Relaxed point defects in NaTlTe (Pnma)

Each is one defect in a periodic cell, named by the atoms that it adds and removes. Nearby atoms may have rearranged, and its site needn't be the most stable one. Unless it was free, the lattice is the bulk crystal's, which may come from another functional.

One Te vacancy (Na16Te15Tl16, charge +2), relaxed in r2SCAN+rVV10:
47
Lattice="-7.9995 0 9.1449 -7.9995 0 -9.1449 -7.9995 -10.2488 0" pbc="T T T"
Na -14.888 -8.967 -8.407
Tl -12.247 -6.273 -7.308
Tl -8.17 -1.248 -6.385
Te -14.02 -3.898 -5.537
Te -14.032 -8.978 -5.378
Na -10.811 -3.846 -5.3
Na -13.225 -6.381 -3.783
Te -10.009 -6.353 -3.757
Na -13.187 -1.446 -3.817
Na -5.187 -1.288 -3.775
Te -10.04 -1.314 -3.747
Tl -7.889 -3.822 -2.862
Tl -15.89 -8.963 -2.794
Tl -15.916 -3.85 -2.85
Tl -20.057 -8.977 -2.054
Tl -11.884 -8.954 -1.848
Tl -11.927 -3.864 -1.757
Te -14.071 -6.491 -0.784
Te -6.011 -6.431 -0.835
Na -17.167 -6.344 -0.838
Te -14.044 -1.273 -0.82
Na -9.094 -1.335 -0.834
Te -5.998 -1.24 -0.791
Na -9.186 -6.387 -0.741
Na -14.885 -3.853 0.628
Na -6.861 -3.845 0.617
Te -10.097 -8.958 0.802
Te -18.014 -3.897 0.817
Te -9.986 -3.784 0.804
Na -13.986 -8.994 0.997
Tl -12.034 -6.265 1.777
Tl -12.205 -1.382 1.803
Tl -4.026 -1.424 1.792
Tl -8.175 -6.467 2.74
Tl -16.015 -6.349 2.849
Tl -8.05 -1.322 2.816
Te -13.966 -3.76 3.592
Na -10.796 -8.984 3.799
Na -10.769 -3.842 3.822
Na -18.919 -8.953 3.996
Te -13.914 -8.967 4.085
Na -13.153 -6.229 5.314
Te -10.026 -6.398 5.371
Te -9.988 -1.312 5.378
Tl -16.008 -8.955 6.485
Tl -11.904 -3.826 7.369
Na -9.208 -1.287 8.406

One Te vacancy (Na16Te15Tl16, charge +1, atomic moments summing to 0.3 μB), relaxed in r2SCAN+rVV10:
47
Lattice="-7.9995 0 9.1449 -7.9995 0 -9.1449 -7.9995 -10.2488 0" pbc="T T T"
Na -14.923 -8.968 -8.384
Tl -12.132 -6.383 -7.359
Tl -8.172 -1.261 -6.351
Te -14.013 -3.86 -5.461
Te -14 -8.964 -5.408
Na -10.811 -3.842 -5.302
Na -13.183 -6.4 -3.831
Te -10.009 -6.404 -3.758
Na -13.191 -1.312 -3.819
Na -5.187 -1.28 -3.835
Te -10.043 -1.289 -3.713
Tl -15.888 -8.956 -2.798
Tl -15.919 -3.885 -2.799
Tl -7.892 -3.789 -2.808
Tl -11.852 -8.968 -1.898
Tl -11.913 -3.832 -1.795
Tl -19.814 -8.984 -1.554
Te -14.089 -6.413 -0.852
Te -5.957 -6.47 -0.809
Na -9.154 -6.409 -0.758
Te -6.056 -1.286 -0.845
Te -13.993 -1.234 -0.793
Na -17.237 -6.478 -0.702
Na -9.201 -1.205 -0.704
Na -6.831 -3.868 0.685
Na -14.875 -3.836 0.668
Na -14.226 -8.971 0.801
Te -10.089 -8.954 0.806
Te -18.015 -3.844 0.801
Te -9.985 -3.824 0.787
Tl -12.095 -6.297 1.745
Tl -4.085 -1.374 1.761
Tl -12.139 -1.335 1.799
Tl -16.081 -6.404 2.796
Tl -8.153 -6.442 2.783
Tl -8.07 -1.298 2.807
Te -13.982 -3.814 3.652
Na -18.821 -8.965 3.77
Te -14.018 -8.961 3.833
Na -10.876 -8.969 3.837
Na -10.78 -3.841 3.814
Na -13.167 -6.373 5.314
Te -10.028 -6.4 5.414
Te -10.016 -1.266 5.385
Tl -15.897 -8.964 6.407
Tl -11.889 -3.85 7.332
Na -9.187 -1.256 8.394

One Tl vacancy (Na16Te16Tl15, charge -1), relaxed in r2SCAN+rVV10:
47
Lattice="-7.9995 0 9.1449 -7.9995 0 -9.1449 -7.9995 -10.2488 0" pbc="T T T"
Na -14.863 -8.974 -8.441
Tl -12.139 -6.492 -7.353
Tl -8.117 -1.26 -6.335
Te -13.981 -8.967 -5.503
Te -14.01 -3.902 -5.39
Na -10.853 -3.89 -5.376
Na -13.175 -1.322 -3.873
Na -13.316 -6.507 -3.764
Te -10.03 -1.366 -3.762
Na -5.316 -1.171 -3.766
Te -10.059 -6.406 -3.745
Tl -15.935 -3.834 -2.777
Tl -7.93 -3.846 -2.778
Tl -19.846 -8.98 -1.807
Tl -11.943 -8.969 -1.751
Tl -11.889 -3.844 -1.836
Na -17.073 -6.512 -0.86
Te -6.018 -6.452 -0.863
Te -14.026 -1.246 -0.871
Na -9.086 -1.183 -0.84
Te -13.967 -6.38 -0.731
Na -9.19 -6.398 -0.738
Te -5.971 -1.314 -0.735
Na -14.791 -8.969 0.711
Na -6.81 -3.897 0.745
Na -14.796 -3.793 0.746
Te -17.943 -8.962 0.845
Te -10.016 -8.963 0.832
Te -17.935 -3.908 0.773
Te -9.958 -3.779 0.767
Tl -12.047 -6.374 1.843
Tl -4.056 -1.303 1.834
Tl -12.134 -1.187 1.78
Tl -16.108 -6.397 2.756
Tl -8.117 -6.447 2.812
Tl -8.114 -1.302 2.76
Te -13.917 -8.98 3.729
Na -18.839 -8.965 3.843
Te -14.003 -3.792 3.764
Na -10.849 -3.794 3.776
Na -10.667 -8.97 3.938
Na -13.179 -6.384 5.276
Te -10.041 -6.322 5.372
Te -10.058 -1.271 5.408
Tl -15.886 -8.966 6.314
Tl -11.893 -3.864 7.336
Na -9.196 -1.286 8.42

One interstitial Te atom (Na16Te17Tl16, charge -2), relaxed in r2SCAN+rVV10:
49
Lattice="-7.9995 0 9.1449 -7.9995 0 -9.1449 -7.9995 -10.2488 0" pbc="T T T"
Na -14.675 -9.02 -8.47
Tl -12.084 -6.35 -7.414
Tl -8.061 -1.268 -6.541
Te -13.912 -8.907 -5.487
Te -13.798 -4.008 -5.475
Na -10.665 -3.887 -5.321
Te -9.952 -6.585 -3.97
Na -12.773 -1.3 -3.9
Te -9.783 -1.275 -3.882
Na -5.669 -1.284 -3.913
Na -13.061 -6.548 -3.824
Tl -15.737 -4.05 -2.828
Tl -15.942 -8.836 -2.684
Tl -7.945 -3.993 -2.693
Tl -20.012 -8.804 -2.039
Tl -12.032 -4.044 -2.015
Tl -12.008 -9.136 -1.711
Na -9.337 -6.759 -0.936
Te -14.23 -6.367 -0.896
Te -6.197 -6.406 -0.868
Na -17.364 -6.101 -0.925
Te -13.768 -1.301 -0.913
Te -6.264 -1.255 -0.927
Na -9.628 -1.316 -0.738
Te -18.231 -8.618 0.382
Te -10.227 -4.277 0.394
Na -14.727 -3.775 0.69
Te -9.896 -9.149 0.866
Te -17.919 -3.675 0.852
Na -15.278 -9.323 1.027
Na -7.226 -3.552 0.96
Tl -12.186 -6.526 1.662
Tl -4.24 -1.276 1.699
Tl -12.275 -1.272 1.925
Te -8.991 -1.35 2.238
Tl -16.016 -6.353 2.597
Tl -8.013 -6.426 2.596
Na -18.62 -9.248 3.611
Na -10.661 -3.623 3.615
Te -13.811 -8.81 3.71
Te -13.95 -3.923 3.674
Na -10.676 -8.918 3.821
Tl -7.662 -1.295 4.756
Te -9.975 -6.245 5.186
Na -13.06 -6.271 5.333
Te -10.646 -1.275 5.886
Tl -15.709 -8.767 6.331
Tl -12.035 -3.661 7.445
Na -8.917 -1.283 8.305

One interstitial Te atom (Na16Te17Tl16, charge -1, atomic moments summing to 0.6 μB), relaxed in r2SCAN+rVV10:
49
Lattice="-7.9995 0 9.1449 -7.9995 0 -9.1449 -7.9995 -10.2488 0" pbc="T T T"
Na -14.702 -9.008 -8.475
Tl -12.125 -6.321 -7.39
Tl -8.045 -1.276 -6.573
Te -13.919 -8.918 -5.48
Te -13.849 -4.017 -5.497
Na -10.705 -3.893 -5.351
Te -9.979 -6.529 -3.902
Na -12.742 -1.336 -3.919
Te -9.782 -1.274 -3.945
Na -5.564 -1.291 -3.936
Na -13.093 -6.533 -3.819
Tl -15.899 -8.874 -2.793
Tl -15.789 -4.041 -2.784
Tl -7.903 -3.963 -2.77
Tl -20.02 -8.812 -2.008
Tl -12.005 -4.073 -1.947
Tl -11.975 -9.124 -1.747
Te -13.827 -1.287 -1.001
Te -6.201 -1.251 -0.954
Na -9.323 -6.63 -0.853
Te -14.207 -6.417 -0.87
Na -17.338 -6.247 -0.853
Na -9.538 -1.373 -0.877
Te -6.189 -6.381 -0.849
Te -18.273 -8.753 0.566
Te -10.295 -4.231 0.594
Na -14.703 -3.793 0.668
Te -9.919 -9.114 0.841
Te -17.919 -3.736 0.825
Na -15.114 -9.16 0.883
Na -7.194 -3.6 0.859
Tl -12.211 -6.562 1.715
Tl -4.199 -1.284 1.67
Tl -12.293 -1.264 1.842
Te -8.992 -1.169 2.08
Tl -8.059 -6.44 2.633
Tl -16.057 -6.348 2.663
Na -18.682 -9.212 3.739
Te -13.987 -3.922 3.683
Na -10.721 -3.618 3.678
Na -10.696 -8.899 3.8
Te -13.851 -8.832 3.778
Tl -7.606 -1.304 4.626
Te -9.984 -6.264 5.247
Na -13.077 -6.261 5.35
Te -10.531 -1.296 5.844
Tl -15.806 -8.785 6.413
Tl -12.003 -3.682 7.422
Na -8.953 -1.293 8.366

One interstitial Na atom (Na17Te16Tl16, charge +1), relaxed in r2SCAN+rVV10:
49
Lattice="-7.9995 0 9.1449 -7.9995 0 -9.1449 -7.9995 -10.2488 0" pbc="T T T"
Na -14.819 -9.016 -8.432
Tl -12.163 -6.47 -7.34
Tl -8.073 -1.245 -6.361
Te -13.964 -9.023 -5.407
Na -10.762 -3.855 -5.45
Te -13.938 -3.863 -5.278
Na -5.164 -1.321 -3.873
Na -13.225 -1.24 -3.763
Na -13.192 -6.46 -3.737
Te -9.973 -6.354 -3.717
Te -9.985 -1.347 -3.722
Tl -15.881 -8.973 -2.785
Tl -15.893 -3.862 -2.755
Tl -7.78 -3.841 -2.774
Tl -11.632 -3.827 -2.154
Tl -19.923 -8.991 -1.762
Tl -11.901 -8.975 -1.759
Te -6.004 -6.483 -0.856
Te -6 -1.225 -0.876
Na -17.259 -6.403 -0.795
Na -9.16 -6.434 -0.699
Te -14.038 -6.335 -0.704
Te -14.025 -1.423 -0.709
Na -9.152 -1.24 -0.72
Na -14.874 -8.973 0.72
Te -18.361 -3.845 0.667
Te -9.962 -9.024 0.839
Te -17.997 -8.928 0.834
Na -15.449 -3.86 0.779
Na -12.628 -3.911 0.756
Te -9.701 -3.826 0.803
Na -6.551 -3.845 0.753
Tl -4.154 -1.213 1.778
Tl -12.047 -6.756 1.931
Tl -12.022 -1.009 1.913
Tl -16.077 -6.478 2.784
Tl -8.052 -6.373 2.769
Tl -8.05 -1.351 2.777
Te -13.958 -3.858 3.584
Te -13.962 -8.92 3.737
Na -10.742 -3.851 3.773
Na -10.755 -9.061 3.903
Na -18.771 -8.889 3.896
Na -13.16 -6.367 5.289
Te -10.016 -6.432 5.35
Te -10.012 -1.269 5.349
Tl -15.887 -8.934 6.367
Tl -11.981 -3.842 7.146
Na -9.234 -1.305 8.342

One interstitial Tl atom (Na16Te16Tl17, charge +3), relaxed in r2SCAN+rVV10:
49
Lattice="-7.9995 0 9.1449 -7.9995 0 -9.1449 -7.9995 -10.2488 0" pbc="T T T"
Te -10.496 -3.859 -8.521
Na -14.839 -8.977 -8.393
Tl -12.158 -6.478 -7.315
Tl -8.081 -1.184 -6.343
Na -10.74 -3.797 -5.506
Te -13.969 -9.023 -5.388
Te -13.951 -3.848 -5.204
Na -13.121 -6.492 -3.766
Te -9.885 -6.31 -3.754
Na -5.182 -1.298 -3.828
Na -13.137 -1.207 -3.742
Te -9.878 -1.343 -3.641
Tl -15.896 -8.988 -2.757
Tl -7.714 -3.849 -2.809
Tl -15.922 -3.826 -2.732
Tl -11.635 -3.864 -2.354
Tl -11.911 -9.064 -1.724
Tl -19.888 -8.879 -1.733
Te -6.06 -6.466 -0.819
Na -17.242 -6.343 -0.809
Te -6.071 -1.259 -0.85
Na -9.215 -6.525 -0.716
Te -13.895 -6.212 -0.659
Te -14.017 -1.437 -0.659
Na -9.198 -1.202 -0.635
Na -14.81 -8.95 0.709
Te -9.86 -3.88 0.747
Te -17.95 -8.839 0.847
Na -6.347 -3.856 0.84
Tl -12.725 -3.787 0.761
Te -9.971 -9.065 0.874
Na -15.627 -3.856 0.855
Tl -4.184 -1.19 1.784
Tl -11.971 -0.825 2.039
Tl -11.966 -6.81 2.061
Tl -16.076 -6.512 2.741
Tl -8.023 -6.414 2.843
Tl -8.026 -1.315 2.848
Te -13.859 -3.843 3.546
Te -14.017 -8.936 3.733
Na -10.677 -3.843 3.836
Na -18.712 -8.832 3.95
Na -10.765 -9.112 3.953
Na -13.206 -6.407 5.316
Te -10.044 -6.461 5.382
Te -10.032 -1.227 5.41
Tl -15.843 -8.964 6.386
Tl -12.039 -3.864 7.114
Na -9.305 -1.334 8.394

One interstitial Tl atom (Na16Te16Tl17, charge +1), relaxed in r2SCAN+rVV10:
49
Lattice="-7.9995 0 9.1449 -7.9995 0 -9.1449 -7.9995 -10.2488 0" pbc="T T T"
Na -14.913 -8.91 -8.317
Tl -12.116 -6.53 -7.285
Tl -8.098 -1.257 -6.354
Na -10.651 -3.885 -5.506
Te -13.936 -9.06 -5.363
Te -13.819 -3.847 -5.19
Na -13.214 -6.536 -3.776
Na -5.16 -1.333 -3.821
Na -13.221 -1.154 -3.779
Te -9.998 -6.343 -3.683
Te -10.034 -1.377 -3.749
Tl -15.906 -9.011 -2.72
Tl -15.906 -3.851 -2.725
Tl -7.804 -3.814 -2.69
Tl -11.761 -3.862 -2.414
Tl -19.926 -8.961 -1.714
Tl -11.927 -8.952 -1.729
Te -6.022 -1.193 -0.866
Te -14.144 -6.508 -0.798
Te -5.963 -6.5 -0.809
Na -17.336 -6.446 -0.755
Te -14.146 -1.184 -0.774
Na -9.133 -6.391 -0.697
Na -9.19 -1.283 -0.72
Tl -12.461 -3.833 0.633
Na -15.384 -3.857 0.709
Te -18.34 -3.823 0.651
Na -14.903 -9.025 0.812
Na -6.237 -3.84 0.785
Te -18.006 -8.988 0.917
Te -10.012 -8.951 0.897
Te -9.383 -3.823 0.971
Tl -4.142 -1.154 1.814
Tl -12.137 -6.747 1.932
Tl -12.149 -0.921 1.957
Tl -16.097 -6.458 2.826
Tl -8.007 -6.291 2.836
Tl -8.008 -1.38 2.804
Na -10.833 -3.855 3.733
Te -14.063 -3.848 3.686
Te -13.942 -8.832 3.78
Na -10.714 -8.987 3.97
Na -18.709 -8.943 3.997
Na -13.168 -6.332 5.354
Te -10.014 -6.346 5.374
Te -9.997 -1.353 5.352
Tl -15.833 -9.005 6.42
Tl -11.94 -3.836 7.105
Na -9.332 -1.235 8.375

One interstitial Tl atom (Na16Te16Tl17, charge +2, atomic moments summing to 0.6 μB), relaxed in r2SCAN+rVV10:
49
Lattice="-7.9995 0 9.1449 -7.9995 0 -9.1449 -7.9995 -10.2488 0" pbc="T T T"
Na -14.899 -8.939 -8.352
Tl -12.122 -6.488 -7.304
Tl -8.101 -1.24 -6.327
Na -10.659 -3.818 -5.504
Te -13.958 -9.064 -5.38
Te -13.864 -3.858 -5.187
Na -13.184 -6.54 -3.795
Na -5.149 -1.332 -3.833
Na -13.179 -1.163 -3.804
Te -9.969 -6.332 -3.725
Te -9.975 -1.339 -3.675
Tl -15.899 -8.995 -2.737
Tl -15.915 -3.829 -2.719
Tl -7.779 -3.83 -2.722
Tl -11.753 -3.869 -2.412
Tl -11.912 -9.004 -1.744
Tl -19.914 -8.941 -1.729
Te -6.042 -1.224 -0.874
Te -5.997 -6.487 -0.808
Te -14.018 -6.412 -0.764
Te -14.105 -1.25 -0.783
Na -17.278 -6.405 -0.75
Na -9.152 -6.418 -0.707
Na -9.203 -1.265 -0.673
Te -18.375 -3.829 0.648
Tl -12.538 -3.81 0.678
Na -14.881 -9.004 0.761
Na -15.444 -3.842 0.762
Na -6.297 -3.842 0.806
Te -10.009 -8.974 0.874
Te -18.001 -8.933 0.875
Te -9.535 -3.849 0.933
Tl -4.152 -1.153 1.774
Tl -12.092 -6.771 1.982
Tl -12.117 -0.884 1.956
Tl -16.097 -6.466 2.794
Tl -8.03 -1.372 2.839
Tl -8.027 -6.36 2.855
Te -14.003 -3.862 3.665
Te -13.988 -8.869 3.751
Na -10.79 -3.859 3.806
Na -10.734 -9.022 3.961
Na -18.714 -8.912 3.956
Na -13.171 -6.378 5.348
Te -10.012 -6.395 5.404
Te -10.003 -1.296 5.392
Tl -15.82 -9.005 6.416
Tl -11.974 -3.861 7.129
Na -9.303 -1.26 8.399

Te in place of one Na atom (Na15Te17Tl16, charge +1), relaxed in r2SCAN+rVV10:
48
Lattice="-7.9995 0 9.1449 -7.9995 0 -9.1449 -7.9995 -10.2488 0" pbc="T T T"
Tl -11.978 -6.376 -7.394
Tl -8.195 -1.277 -6.38
Te -14.028 -9.06 -5.413
Te -14.019 -3.885 -5.411
Na -10.846 -3.762 -5.334
Na -13.221 -6.408 -3.87
Te -10.081 -6.333 -3.757
Na -13.123 -1.317 -3.832
Na -5.161 -1.309 -3.784
Te -9.969 -1.253 -3.651
Tl -15.886 -8.952 -2.767
Tl -15.915 -3.881 -2.805
Tl -7.874 -3.841 -2.789
Tl -19.691 -8.943 -1.767
Tl -12.013 -8.928 -1.812
Tl -11.858 -3.903 -1.806
Te -6.051 -6.356 -0.951
Te -14.044 -6.364 -0.859
Te -14.106 -1.257 -0.77
Te -6.032 -1.29 -0.823
Na -9.204 -6.508 -0.743
Na -17.159 -6.377 -0.743
Na -9.147 -1.296 -0.667
Te -22.163 -8.942 0.677
Na -14.69 -8.946 0.779
Te -10.311 -8.941 0.796
Na -14.908 -3.881 0.789
Te -10 -3.908 0.796
Te -18.046 -3.828 0.776
Na -6.847 -3.836 0.763
Te -17.818 -8.926 0.869
Tl -12.17 -6.387 1.768
Tl -11.967 -1.354 1.825
Tl -4.179 -1.273 1.788
Tl -8.196 -6.504 2.695
Tl -16.099 -6.432 2.822
Tl -8.083 -1.292 2.829
Te -14.008 -3.749 3.732
Te -14.033 -9 3.836
Na -10.875 -8.998 3.834
Na -10.823 -3.888 3.827
Na -18.797 -8.977 3.859
Na -13.159 -6.372 5.2
Te -10.015 -6.424 5.397
Te -10.038 -1.328 5.413
Tl -15.989 -8.961 6.357
Tl -11.946 -3.811 7.348
Na -9.282 -1.188 8.435

Te in place of one Na atom (Na15Te17Tl16, charge +3), loosely relaxed in r2SCAN+rVV10:
48
Lattice="-7.9995 0 9.1449 -7.9995 0 -9.1449 -7.9995 -10.2488 0" pbc="T T T"
Te -14.889 -8.905 -8.444
Tl -11.997 -6.37 -7.335
Tl -8.155 -1.522 -6.306
Te -14.036 -9.035 -5.46
Te -13.977 -3.747 -5.461
Na -10.842 -3.763 -5.321
Na -13.295 -6.327 -3.888
Na -5.233 -1.394 -3.859
Na -13.121 -1.237 -3.807
Te -10.147 -6.292 -3.712
Te -9.935 -1.287 -3.637
Tl -15.836 -8.998 -2.808
Tl -7.861 -3.898 -2.827
Tl -15.876 -3.803 -2.846
Tl -11.92 -8.957 -1.857
Tl -19.7 -8.967 -1.839
Tl -11.878 -3.874 -1.757
Te -6.029 -6.43 -0.867
Te -13.958 -6.408 -0.834
Na -9.263 -6.357 -0.768
Te -5.955 -1.276 -0.834
Na -17.089 -6.404 -0.713
Na -9.111 -1.312 -0.671
Te -14.1 -1.095 -0.691
Na -14.811 -8.963 0.723
Na -14.844 -3.888 0.721
Na -6.868 -3.8 0.717
Te -17.986 -8.958 0.801
Te -9.845 -9.016 0.808
Te -18.021 -3.879 0.791
Te -10.026 -3.86 0.857
Tl -12.171 -6.371 1.828
Tl -4.159 -1.322 1.803
Tl -11.972 -1.303 1.896
Tl -16.135 -6.437 2.833
Tl -8.136 -6.198 2.817
Tl -8.117 -1.252 2.795
Te -13.969 -8.989 3.71
Te -13.975 -3.959 3.708
Na -18.805 -8.929 3.818
Na -10.77 -8.995 3.858
Na -10.828 -3.884 3.899
Na -13.098 -6.484 5.276
Te -9.922 -6.411 5.449
Te -10.083 -1.281 5.399
Tl -15.986 -8.936 6.187
Tl -11.994 -3.876 7.443
Na -9.322 -1.375 8.343

Te in place of one Na atom (Na15Te17Tl16, charge -1), loosely relaxed in r2SCAN+rVV10:
48
Lattice="-7.9995 0 9.1449 -7.9995 0 -9.1449 -7.9995 -10.2488 0" pbc="T T T"
Te -14.146 -8.395 -7.747
Tl -11.966 -6.311 -7.333
Tl -8.041 -1.132 -6.435
Te -13.94 -3.977 -5.479
Na -10.729 -3.872 -5.41
Te -14.008 -9.136 -4.93
Na -13.106 -1.366 -4.034
Te -9.993 -6.481 -3.796
Na -13.152 -6.407 -3.801
Na -5.084 -1.503 -3.768
Te -10 -1.285 -3.833
Tl -15.87 -3.861 -2.789
Tl -7.91 -3.901 -2.803
Tl -16.146 -8.95 -2.605
Tl -11.843 -3.923 -1.863
Tl -11.973 -9.021 -1.815
Tl -20.041 -9.001 -1.614
Te -13.956 -1.529 -1.123
Te -6.038 -6.265 -0.994
Te -6.086 -1.309 -0.872
Te -14.077 -6.415 -0.842
Na -9.246 -1.351 -0.797
Na -9.174 -6.504 -0.724
Na -17.239 -6.365 -0.661
Na -14.702 -9.007 0.729
Na -14.804 -3.841 0.723
Na -6.847 -3.832 0.715
Te -17.908 -3.646 0.701
Te -10.273 -8.954 0.845
Te -10.005 -3.856 0.812
Te -17.857 -9.04 0.868
Tl -12.354 -1.053 1.61
Tl -4.133 -1.307 1.718
Tl -12.162 -6.388 1.758
Tl -16.106 -6.475 2.742
Tl -8.13 -1.338 2.747
Tl -8.287 -6.337 2.756
Te -14.063 -3.853 3.722
Na -18.819 -9.055 3.837
Te -14.045 -8.986 3.766
Na -10.88 -3.833 3.782
Na -10.894 -8.94 3.876
Na -13.22 -6.408 5.222
Te -9.964 -1.311 5.405
Te -10.154 -6.399 5.505
Tl -15.832 -8.987 6.416
Tl -11.83 -3.857 7.319
Na -9.016 -1.061 8.431

Te in place of one Na atom (Na15Te17Tl16, charge -3), relaxed in r2SCAN+rVV10:
48
Lattice="-7.9995 0 9.1449 -7.9995 0 -9.1449 -7.9995 -10.2488 0" pbc="T T T"
Tl -12.52 -6.794 -7.465
Tl -7.991 -1.015 -6.328
Te -13.987 -3.875 -5.45
Na -10.805 -3.933 -5.449
Te -14.021 -8.987 -4.749
Na -13.127 -1.319 -3.995
Te -9.938 -6.504 -3.794
Na -13.142 -6.282 -3.776
Te -10.079 -1.335 -3.785
Na -5.049 -1.376 -3.714
Tl -15.898 -3.86 -2.777
Tl -7.894 -3.826 -2.784
Tl -16.143 -8.967 -2.508
Tl -11.658 -4.047 -1.855
Tl -12.009 -8.95 -1.822
Tl -20.296 -8.993 -1.572
Te -5.853 -5.89 -1.171
Te -13.797 -1.893 -1.14
Te -14.135 -6.445 -0.856
Na -17.394 -6.365 -0.754
Te -6.122 -1.246 -0.831
Na -9.369 -1.324 -0.724
Na -8.889 -6.627 -0.642
Te -22.457 -9.025 0.664
Te -17.903 -3.678 0.748
Na -14.78 -8.967 0.756
Te -9.88 -3.972 0.834
Na -14.816 -3.945 0.812
Na -6.8 -3.797 0.766
Te -17.947 -8.956 0.901
Te -10.333 -8.909 0.996
Tl -12.482 -0.997 1.674
Tl -12.13 -6.343 1.765
Tl -4.116 -1.313 1.755
Tl -8.055 -6.764 2.71
Tl -16.152 -6.459 2.73
Tl -8.126 -1.286 2.755
Te -14.01 -8.957 3.736
Na -18.902 -8.989 3.837
Te -14.001 -3.734 3.759
Na -10.787 -3.712 3.769
Na -10.886 -8.968 4.027
Na -13.126 -6.338 5.113
Te -10.077 -6.34 5.331
Te -9.859 -1.146 5.431
Tl -15.823 -8.905 6.341
Tl -11.698 -3.713 7.229
Na -8.777 -0.957 8.58

Te in place of one Na atom (Na15Te17Tl16, charge +2, atomic moments summing to 0.6 μB), loosely relaxed in r2SCAN+rVV10:
48
Lattice="-7.9995 0 9.1449 -7.9995 0 -9.1449 -7.9995 -10.2488 0" pbc="T T T"
Tl -12.11 -6.423 -7.339
Tl -8.056 -1.295 -6.29
Te -13.961 -3.777 -5.438
Te -14.053 -9.013 -5.254
Na -10.796 -3.775 -5.32
Na -13.233 -6.351 -3.844
Na -5.218 -1.373 -3.801
Na -13.132 -1.229 -3.843
Te -10.07 -6.319 -3.727
Te -9.961 -1.283 -3.645
Tl -15.857 -3.843 -2.813
Tl -7.847 -3.836 -2.809
Tl -15.835 -8.977 -2.716
Tl -11.974 -8.991 -1.85
Tl -19.708 -8.96 -1.804
Tl -11.857 -3.86 -1.778
Te -5.989 -6.325 -0.898
Te -13.953 -6.42 -0.804
Te -13.991 -1.333 -0.808
Te -5.972 -1.3 -0.772
Na -17.108 -6.418 -0.724
Na -9.267 -6.322 -0.748
Na -9.145 -1.273 -0.672
Te -7.119 -8.984 0.072
Na -14.842 -8.965 0.712
Te -17.997 -3.908 0.823
Na -14.872 -3.896 0.766
Na -6.914 -3.835 0.765
Te -9.952 -8.971 0.869
Te -17.993 -8.936 0.871
Te -10.043 -3.802 0.864
Tl -12.163 -6.332 1.844
Tl -4.139 -1.349 1.836
Tl -12.102 -1.233 1.87
Tl -16.139 -6.411 2.803
Tl -8.029 -6.441 2.82
Tl -8.119 -1.284 2.812
Te -13.878 -8.951 3.635
Te -13.954 -3.914 3.717
Na -18.912 -8.951 3.872
Na -10.723 -8.981 3.918
Na -10.793 -3.872 3.876
Na -13.091 -6.446 5.273
Te -9.939 -6.405 5.446
Te -10.055 -1.3 5.467
Tl -16.038 -8.937 5.999
Tl -11.888 -3.856 7.431
Na -9.259 -1.368 8.419

Te in place of one Na atom (Na15Te17Tl16, charge -2, atomic moments summing to 0.6 μB), loosely relaxed in r2SCAN+rVV10:
48
Lattice="-7.9995 0 9.1449 -7.9995 0 -9.1449 -7.9995 -10.2488 0" pbc="T T T"
Tl -12.521 -6.842 -7.464
Tl -8.018 -1.047 -6.361
Te -14.009 -3.866 -5.428
Na -10.836 -3.899 -5.436
Te -14.013 -9.002 -4.847
Na -13.125 -1.318 -3.971
Na -13.188 -6.301 -3.778
Te -10.064 -1.33 -3.776
Te -9.999 -6.411 -3.744
Na -5.069 -1.37 -3.713
Tl -15.919 -3.873 -2.783
Tl -7.883 -3.804 -2.767
Tl -16.058 -8.983 -2.552
Tl -12.009 -8.94 -1.802
Tl -11.717 -4.01 -1.825
Tl -20.1 -8.888 -1.657
Te -5.873 -5.941 -1.127
Te -13.861 -1.788 -1.073
Na -17.334 -6.368 -0.769
Te -14.118 -6.426 -0.843
Te -6.101 -1.241 -0.817
Na -8.94 -6.575 -0.664
Na -9.339 -1.292 -0.73
Te -22.369 -9.28 0.439
Na -14.778 -8.953 0.774
Na -14.854 -3.932 0.828
Te -9.912 -3.944 0.812
Na -6.809 -3.791 0.771
Te -17.949 -3.734 0.765
Te -17.939 -8.923 0.918
Te -10.312 -8.895 0.969
Tl -12.132 -6.359 1.773
Tl -4.12 -1.289 1.772
Tl -12.339 -1.045 1.772
Tl -8.047 -6.772 2.681
Tl -16.148 -6.416 2.783
Tl -8.115 -1.277 2.782
Te -14.001 -8.951 3.762
Te -14.001 -3.74 3.761
Na -10.809 -3.733 3.755
Na -18.857 -8.958 3.901
Na -10.877 -8.985 3.988
Na -13.109 -6.332 5.133
Te -10.016 -6.352 5.274
Te -9.893 -1.187 5.434
Tl -15.858 -8.885 6.354
Tl -11.758 -3.737 7.268
Na -8.951 -1.036 8.538

Te in place of one Tl atom (Na16Te17Tl15, charge +1), relaxed in r2SCAN+rVV10:
48
Lattice="-7.9995 0 9.1449 -7.9995 0 -9.1449 -7.9995 -10.2488 0" pbc="T T T"
Na -14.884 -8.962 -8.438
Tl -12.077 -6.404 -7.342
Tl -8.15 -1.401 -6.469
Te -13.862 -9.043 -5.49
Te -13.983 -3.888 -5.327
Na -10.831 -3.846 -5.302
Te -16.399 -8.927 -3.973
Na -13.183 -6.466 -3.791
Na -13.238 -1.255 -3.784
Te -10.001 -6.364 -3.732
Na -5.185 -1.283 -3.746
Te -9.951 -1.222 -3.601
Tl -7.827 -3.882 -2.715
Tl -15.841 -3.794 -2.701
Tl -11.901 -8.983 -1.809
Tl -11.833 -3.825 -1.762
Tl -19.911 -8.949 -1.671
Na -9.2 -6.391 -0.755
Te -6.023 -6.388 -0.786
Te -13.894 -6.31 -0.797
Te -14.045 -1.293 -0.782
Na -17.006 -6.492 -0.698
Te -5.914 -1.358 -0.748
Na -9.018 -1.209 -0.669
Na -14.731 -8.956 0.658
Te -10.009 -8.956 0.761
Na -14.789 -3.86 0.776
Na -6.762 -3.843 0.801
Te -17.945 -8.972 0.879
Te -17.967 -3.886 0.859
Te -9.948 -3.832 0.856
Tl -12.092 -6.329 1.787
Tl -12.072 -1.283 1.792
Tl -4.099 -1.326 1.816
Tl -8.206 -6.299 2.72
Tl -16.099 -6.398 2.793
Tl -8.096 -1.296 2.802
Na -11.047 -8.93 3.645
Te -14.081 -8.992 3.748
Te -13.983 -3.813 3.778
Na -18.628 -8.97 3.89
Na -10.85 -3.804 3.854
Na -13.297 -6.435 5.318
Te -10.012 -1.294 5.427
Te -10.092 -6.374 5.58
Tl -15.917 -8.981 6.418
Tl -11.844 -3.891 7.392
Na -9.235 -1.307 8.408
